Relaxed structures: amorphous As24Sb14Se62

A learned potential made each cell by melting and quenching, and set its density. DFT then relaxed only the atoms.

A cell of the glass (As19Sb11Se49), relaxed in r2SCAN-D3:
79
Lattice="13.3779 0 0 0 13.3779 0 0 0 13.3779" pbc="T T T"
Se 6.057 12.861 0.03
As 1.431 9.914 0.09
Sb 12.135 12.851 0.148
Se 11.068 9.191 0.529
Se 5.429 5.38 0.904
As 3.628 1.95 0.994
Se 9.042 5.371 1.037
Se 7.592 2.362 1.229
Se 4.577 9.67 1.66
Sb 8.903 8.589 1.815
As 5.752 0.98 1.885
Se 8.545 11.23 1.936
Se 2.637 13.362 1.936
As 7.173 4.501 2.293
Se 0.825 10.691 2.291
Se 10.743 1.084 2.374
Se 3.332 3.604 2.72
Se 12.416 4.331 2.937
As 13.326 8.484 3.135
As 4.73 11.486 3.068
Sb 11.258 12.008 3.64
As 7.184 11.216 3.852
As 11.555 2.445 4.143
Se 11.285 9.089 4.186
As 2.24 2.295 4.442
Se 7.675 0.04 4.548
As 3.478 8.393 4.724
Se 9.371 3.329 4.917
As 9.932 5.672 4.908
Se 12.346 5.435 5.005
Se 3.815 10.76 5.104
Se 13.333 12.629 5.135
Se 4.166 1.085 5.197
Se 1.131 8.351 5.249
Se 7.255 8.321 5.378
Se 5.761 5.004 5.499
Se 9.564 12.468 5.635
Se 2.141 4.134 6.029
As 6.129 6.884 6.959
Sb 9.286 8.674 6.983
Se 3.957 7.952 7.059
Sb 12.317 0.546 7.164
As 4.215 4.249 7.178
Se 9.648 6.109 7.285
As 4.317 1.769 7.5
Se 13.06 10.272 7.651
Se 6.658 1.313 7.779
Se 3.91 12.044 8.116
Se 13.172 6.561 8.306
Se 1.149 1.143 8.385
Se 7.532 11.324 8.484
Se 11.556 11.854 8.573
Sb 7.624 3.562 8.939
Se 9.828 2.196 9.185
Se 7.776 9.107 9.205
As 1.897 6.016 9.361
As 1.922 12.456 9.412
Sb 13.099 8.701 9.767
Sb 5.607 12.487 10.02
Se 10.409 9.086 10.125
Se 2.183 8.167 10.472
Se 9.043 5.635 10.568
Se 5.214 6.268 10.591
Se 4.51 4.065 10.907
As 12.134 4.663 10.879
Se 1.153 4.335 10.968
Se 5.001 10.22 11.209
Se 2.983 0.177 11.329
Se 6.585 2.984 11.335
Sb 9.491 2.017 11.769
Se 0.114 11.06 11.912
As 10.271 7.657 12.129
Se 9.968 12.893 12.098
Se 12.442 6.611 12.261
Se 13.324 1.454 12.379
Sb 7.228 6.032 12.453
As 11.705 3.135 12.88
Se 7.42 8.579 12.957
Sb 3.779 11.55 13.068

A cell of the glass (As19Sb11Se49), relaxed in r2SCAN-D3:
79
Lattice="13.3779 0 0 0 13.3779 0 0 0 13.3779" pbc="T T T"
As 10.551 3.672 0.007
Se 8.539 5.157 0.087
As 5.354 5.936 0.077
Se 2.978 6.194 0.254
Se 10.348 12.663 0.266
Se 6.145 11.634 0.409
Se 12.147 5.345 0.59
Sb 2.961 2.715 0.69
Se 8.765 9.171 0.717
Se 2.565 9.974 0.696
Se 12.285 9.449 0.872
As 7.415 3.338 1.339
As 12.091 12.446 1.969
Se 2.724 0.593 2.093
Se 8.111 0.165 2.177
Se 5.511 4.639 2.157
Se 11.982 1.409 2.545
Se 5.841 8.222 2.507
Se 1.079 7.817 3.02
Se 9.04 3.694 3.069
Sb 12.308 4.645 3.138
Se 1.419 3.992 3.165
As 7.492 6.617 3.301
Se 4.297 11.228 3.578
Se 10.575 11.519 3.625
Se 6.455 1.197 3.653
Sb 0.944 1.441 3.93
As 6.432 10.123 3.91
As 8.806 1.464 4.043
Se 12.476 7.099 4.038
Se 0.847 12.091 4.279
Se 8.862 8.09 4.775
Sb 2.983 7.702 4.855
Se 6.438 5.584 5.213
As 12.32 11.003 5.169
Se 3.118 1.601 5.533
Se 12.842 2.156 6.014
Se 5.763 9.359 6.114
Sb 3.868 11.19 6.142
Se 2.075 5.663 6.169
Se 2.021 9.441 6.549
As 7.999 6.776 6.614
Se 8.078 11.681 6.837
Se 9.762 5.13 6.937
As 12.005 12.506 7.17
Sb 1.624 2.337 7.462
As 7.047 1.591 7.638
Sb 11.319 6.966 7.873
Se 9.541 1.642 8.229
As 1.426 6.794 8.188
As 9.74 12.492 8.238
Se 6.268 3.67 8.365
Se 12.56 10.512 8.453
Se 1.826 13.315 8.604
Se 13.001 5.272 8.773
Sb 6.151 11.26 8.862
Se 5.856 0.378 9.318
As 8.317 8.438 9.382
Se 3.069 5.812 9.601
As 0.049 0.401 10.086
Se 6.631 7.162 10.341
Se 10.264 7.365 10.27
Se 12.223 11.664 10.442
Se 3.899 11.049 10.51
As 10.062 1.475 10.725
Sb 7.63 4.38 10.68
Se 8.076 10.636 10.814
Se 11.052 3.679 11.012
Se 0.612 8.087 11.339
Sb 3.156 7.682 11.436
Se 7.991 1.799 11.703
Se 5.219 4.274 11.695
Se 0.779 0.159 12.39
Se 4.58 1.26 12.619
Se 0.78 2.492 12.649
As 6.807 9.594 12.702
As 0.65 10.119 12.663
Sb 3.784 12.12 12.799
As 10.495 10.309 12.861

A cell of the glass (As19Sb11Se49), relaxed in r2SCAN-D3:
79
Lattice="13.3779 0 0 0 13.3779 0 0 0 13.3779" pbc="T T T"
Se 11.536 4.697 0.345
As 5.355 8.728 0.318
Se 3.929 11.719 0.256
As 9.128 4.912 0.396
Se 8.725 2.573 0.748
Se 3.327 4.088 1.004
Se 11.617 0.516 1.099
Se 10.858 8.443 1.085
Sb 0.134 8.56 1.265
Se 2.835 8.088 1.375
Se 6.625 7.515 1.973
Se 1.679 0.695 2.284
Se 7.471 13.36 2.287
Sb 1.237 3.272 2.385
Se 4.44 11.256 2.557
As 5.523 1.128 2.991
Se 0.638 10.479 3.024
Se 0.543 6.581 3.187
Sb 4.343 4.842 3.267
As 7.554 9.337 3.268
As 2.845 9.545 3.317
Se 6.475 3.344 3.377
As 10.286 2.009 3.96
Se 9.643 4.382 4.105
Se 9.098 7.801 4.304
Se 2.661 3.352 4.601
Se 12.499 2.575 4.836
Se 12.522 6.66 5.011
Se 6.019 9.559 5.121
Sb 7.852 12.481 5.059
Se 5.602 0.361 5.316
Se 2.187 12.427 5.61
As 11.429 4.575 5.7
Se 9.507 0.964 5.967
Se 6.095 5.976 6.144
Sb 7.783 8.012 6.53
As 7.763 4.426 6.928
Se 3.14 9.073 6.938
As 0.755 9.292 6.909
Se 9.337 10.14 7.239
Sb 3.906 11.548 7.342
As 0.542 11.833 7.267
Se 1.867 6.056 7.384
Se 9.293 6.111 7.717
Se 7.775 11.759 7.703
Se 1.067 2.333 8.139
As 2.838 4.041 8.176
Se 5.666 1.881 8.45
Se 10.642 2.171 8.911
As 6.488 4.055 9.088
Se 13.199 8.869 9.106
Se 2.065 12.01 9.103
Se 6.585 9.002 9.466
As 10.424 13.234 9.567
Se 12.405 5.099 9.851
Sb 1.37 6.845 9.862
As 4.997 7.175 10.105
Sb 12.958 2.423 10.205
As 4.489 1.486 10.542
Se 2.985 4.73 10.458
Se 12.635 13.099 10.508
Se 3.196 8.619 10.618
Se 10.321 9.879 10.572
As 7.976 2.954 10.718
Se 5.078 12.456 10.655
Se 8.785 5.148 11.357
Sb 8.27 8.546 11.387
Se 9.112 13.327 11.625
As 11.765 6.258 11.945
Se 5.946 2.55 12.115
Se 0.984 2.681 12.419
Se 5.79 6.75 12.368
Se 0.671 6.593 12.572
Se 0.183 10.214 12.602
As 10.472 1.66 12.721
As 6.044 12.52 12.876
Sb 11.016 10.642 13.008
Se 7.384 10.367 13.185
Sb 0.6 0.232 13.362

A cell of the glass (As19Sb11Se49), relaxed in r2SCAN-D3:
79
Lattice="13.3779 0 0 0 13.3779 0 0 0 13.3779" pbc="T T T"
Se 13.147 8.91 0.063
As 0.583 6.657 0.635
As 7.043 9.584 0.712
Sb 10.51 8.128 0.89
Se 4.293 4.249 1.007
Se 3.038 0.172 1.515
Se 12.664 1.512 1.513
Se 2.077 3.934 1.623
Sb 9.189 3.262 1.754
As 1.371 11.866 1.765
Se 2.948 10.061 2.04
Se 8.901 0.69 2.074
Se 12.081 6.307 2.095
Se 8.587 7.402 2.533
As 5.31 2.812 2.699
Se 11.09 10.038 2.664
Se 7.409 10.915 2.708
Se 7.191 4.193 3.182
Se 3.488 6.885 3.263
Sb 11.126 0.793 3.542
As 9.049 9.437 3.769
Se 10.742 3.289 3.921
As 2.248 4.924 3.868
Sb 1.614 8.573 3.876
Se 0.474 12.019 3.993
Se 4.017 3.516 4.642
As 4.836 10.301 4.668
Se 4.738 12.702 4.698
Sb 1.859 0.408 5.345
As 11.116 7.653 5.569
Se 2.808 9.718 5.891
Se 13.153 2.011 6.098
As 12.737 5.643 6.255
Se 1.376 6.71 6.396
As 9.463 4.778 6.615
Se 12.1 9.462 6.711
Se 6.276 10.144 6.662
Se 9.167 7.192 6.936
Se 5.081 6.464 7.125
Se 7.374 3.845 7.262
Se 10.798 13.079 7.284
Se 1.157 12.324 7.403
Sb 4.903 12.638 7.532
Se 4.092 1.802 7.895
As 12.873 0.656 8.053
Se 7.424 13.317 8.093
Sb 4.612 8.774 8.279
Se 12.333 5.657 8.622
As 6.76 5.757 8.628
Se 9.073 10.074 8.58
Se 10.483 4.209 8.741
As 11.179 8.961 8.915
Se 1.311 3.571 9.341
As 10.049 12.105 9.38
As 2.481 1.395 9.6
Se 1.159 8.302 9.668
Se 12.113 10.904 10.031
Se 4.16 11.542 9.968
Se 6.958 1.107 10.085
Se 5.473 4.554 10.308
As 2.961 6.765 10.268
Se 6.248 8.467 10.3
As 6.343 10.867 10.705
Sb 7.809 3.937 11.282
As 2.008 4.706 11.331
Se 10.567 1.381 11.642
Se 3.771 1.596 11.614
Sb 1.796 9.641 11.793
Se 0.682 13.129 11.825
Se 13.206 5.38 12.074
Se 10.148 6.497 12.143
Sb 8.311 0.211 12.227
Se 3.318 7.675 12.49
Se 7.866 6.217 12.623
Se 9.042 9.942 12.821
Se 5.593 11.225 12.983
As 1.864 1.415 13.114
Se 6.94 2.292 13.099
Sb 11.855 13.116 13.217

A cell of the glass (As19Sb11Se49), relaxed in r2SCAN-D3:
79
Lattice="13.3779 0 0 0 13.3779 0 0 0 13.3779" pbc="T T T"
Se 10.453 0.431 0.033
As 8.007 10.117 0.544
Se 6.787 1.298 0.584
Se 10.401 10.056 0.585
As 5.4 3.247 0.943
As 1.735 5.48 1.101
Se 1.202 7.857 1.102
Se 3.139 2.348 1.246
As 11.749 4.261 1.519
Se 7.686 7.938 1.543
Se 10.363 6.093 2.342
As 10.563 0.028 2.466
As 3.158 8.244 2.495
Se 5.475 11.287 2.528
Se 7.824 11.478 2.545
Se 2.46 12.332 2.516
Se 3.673 5.859 2.55
Se 12.946 10.7 2.615
Se 12.736 0.976 2.934
Se 0.377 4.564 2.859
As 7.228 1.216 2.965
As 3.752 0.935 3.125
Se 9.462 2.063 3.172
Se 6.173 3.422 3.207
As 0.516 12.436 3.949
Sb 13.052 8.546 4.144
Se 9.96 9.021 4.134
Se 2.276 8.511 4.731
Se 2.271 1.855 4.793
Se 6.836 6.437 4.859
Sb 9.466 6.646 5.078
Sb 4.827 11.031 5.072
Se 10.22 12.407 5.413
Se 11.802 5.417 5.475
Se 5.476 0.106 5.705
Se 7.12 10.342 6.099
Se 12.126 1.985 6.249
As 10.29 10.124 6.272
Se 12.66 9.673 6.479
As 3.455 0.97 6.746
Sb 6.725 7.912 6.97
As 11.953 13.062 6.977
Se 2.207 12.275 7.138
Se 9.031 3.082 7.467
Se 9.184 7.309 7.611
Se 2.727 4.729 7.741
Se 12.018 5.395 7.752
Se 1.9 8.492 8.041
Sb 7.687 0.797 8.357
As 3.878 11.189 8.543
Sb 11.481 2.741 8.628
As 3.584 6.803 8.58
Se 5.918 2.789 8.784
As 7.578 4.485 8.857
Se 10.59 13.362 8.919
Se 1.178 1.837 8.954
Se 4.764 13.28 9.434
As 1.447 4.163 9.692
Se 7.174 10.348 10.071
As 1.448 8.814 10.407
As 5.401 8.748 10.535
Se 9.203 3.907 10.635
Se 11.147 8.177 10.656
Se 2.822 10.842 10.684
Se 2.816 6.812 10.888
Se 6.949 6.921 10.918
Se 8.038 0.621 10.957
Sb 2.124 1.208 11.353
Se 3.111 3.617 11.365
Sb 10.537 10.592 11.362
Se 12.937 11.578 11.425
Sb 6.193 12.293 11.436
Se 13.28 1.916 12.45
Se 8.729 4.685 12.78
Se 12.454 5.51 12.917
Se 4.875 9.116 12.86
Sb 10.248 6.998 12.981
Sb 5.984 6.779 13.322
As 12.754 13.115 13.324

A cell of the glass (As19Sb11Se49), relaxed in r2SCAN-D3:
79
Lattice="13.3779 0 0 0 13.3779 0 0 0 13.3779" pbc="T T T"
As 0.921 6.903 0.14
Se 1.422 0.675 0.152
Sb 4.07 1.042 0.255
Sb 10.723 8.188 0.861
Se 7.504 10.958 0.914
As 11.507 1.519 0.961
Se 12.547 9.991 1.349
Se 4.476 3.696 1.378
As 10.841 11.643 1.512
Se 4.492 7.37 1.591
As 9.073 1.776 1.739
As 11.331 4.683 1.836
Se 4.024 11.461 1.937
As 6.236 12.538 2.219
As 1.226 12.847 2.206
Se 9.07 4.052 2.511
Sb 1.747 3.441 2.596
Se 12.075 0.011 2.799
Se 11.596 6.789 2.949
Se 7.852 7.915 3.253
Se 12.403 3.259 3.416
Sb 2.87 8.294 3.375
Sb 5.809 6.238 3.584
Se 2.086 1.017 3.765
Se 1.331 6.144 3.847
Se 6.536 11.485 4.357
Se 5.735 2.168 4.716
Se 2.848 4.525 4.682
Se 10.297 10.187 5.028
Se 4.531 7.755 5.241
Sb 9.374 7.794 5.335
Sb 4.591 0.036 5.693
Se 9.235 0.785 5.915
Se 2.475 10.603 5.921
Se 7.191 5.024 6.162
Se 0.785 8.979 6.414
Se 12.832 12.84 6.435
Se 13.375 3.484 6.679
Sb 8.015 11.993 6.673
As 11.655 6.585 6.807
As 6.559 2.745 6.907
Se 2.947 1.786 7.1
Se 7.713 8.227 7.341
Sb 11.731 10.601 7.352
As 11.23 4.153 7.584
Se 3.885 10.578 7.88
Se 5.995 13.253 7.872
As 10.41 0.96 8.043
Se 4.468 3.36 8.037
As 8.054 5.983 8.219
As 1.117 12.783 8.217
Se 11.177 7.79 8.66
Se 3.457 8.488 8.711
As 1.029 8.587 8.847
Se 9.889 12.108 8.887
Sb 0.954 3.145 9.066
Se 8.553 1.991 9.423
Se 0.343 10.764 9.625
Se 6.132 5.758 9.652
Se 12.092 4.365 9.806
Se 0.047 0.793 9.852
Se 6.499 10.049 10.457
As 8.253 8.439 10.804
As 9.733 2.55 11.429
Se 3.932 2.421 11.452
Se 9.384 4.935 11.593
Se 9.802 10.007 11.736
Se 2.269 8.003 11.831
Sb 7.761 11.911 11.825
Se 4.809 12.497 11.767
As 7.032 5.215 11.893
Se 12.171 7.008 12.418
As 3.864 4.551 12.635
Se 1.383 4.696 12.608
Se 2.168 10.226 12.569
Se 7.378 7.398 12.831
Se 11.113 12.936 12.873
Se 7.959 1.837 12.983
As 4.506 10.488 13.126
